Relaxed crystal structures

NaPrPt2 (Fm-3m), relaxed in r2SCAN:
{"group": "Fm-3m", "cell": {"a": 6.96}, "sites": [["Na", "4b", 0.5, 0.5, 0.5], ["Pr", "4a", 0, 0, 0], ["Pt", "8c", 0.25, 0.25, 0.25]]}

NaPrPtSn (F-43m), relaxed in r2SCAN:
{"group": "F-43m", "cell": {"a": 7.012}, "sites": [["Pr", "4a", 0, 0, 0], ["Sn", "4b", 0.5, 0.5, 0.5], ["Pt", "4c", 0.25, 0.25, 0.25], ["Na", "4d", 0.75, 0.75, 0.75]]}

LiPrSn (F-43m), relaxed in r2SCAN:
{"group": "F-43m", "cell": {"a": 6.773}, "sites": [["Pr", "4a", 0, 0, 0], ["Sn", "4b", 0.5, 0.5, 0.5], ["Li", "4d", 0.75, 0.75, 0.75]]}

LiPrPtSn (F-43m), relaxed in r2SCAN:
{"group": "F-43m", "cell": {"a": 7.09}, "sites": [["Pr", "4a", 0, 0, 0], ["Li", "4b", 0.5, 0.5, 0.5], ["Pt", "4c", 0.25, 0.25, 0.25], ["Sn", "4d", 0.75, 0.75, 0.75]]}
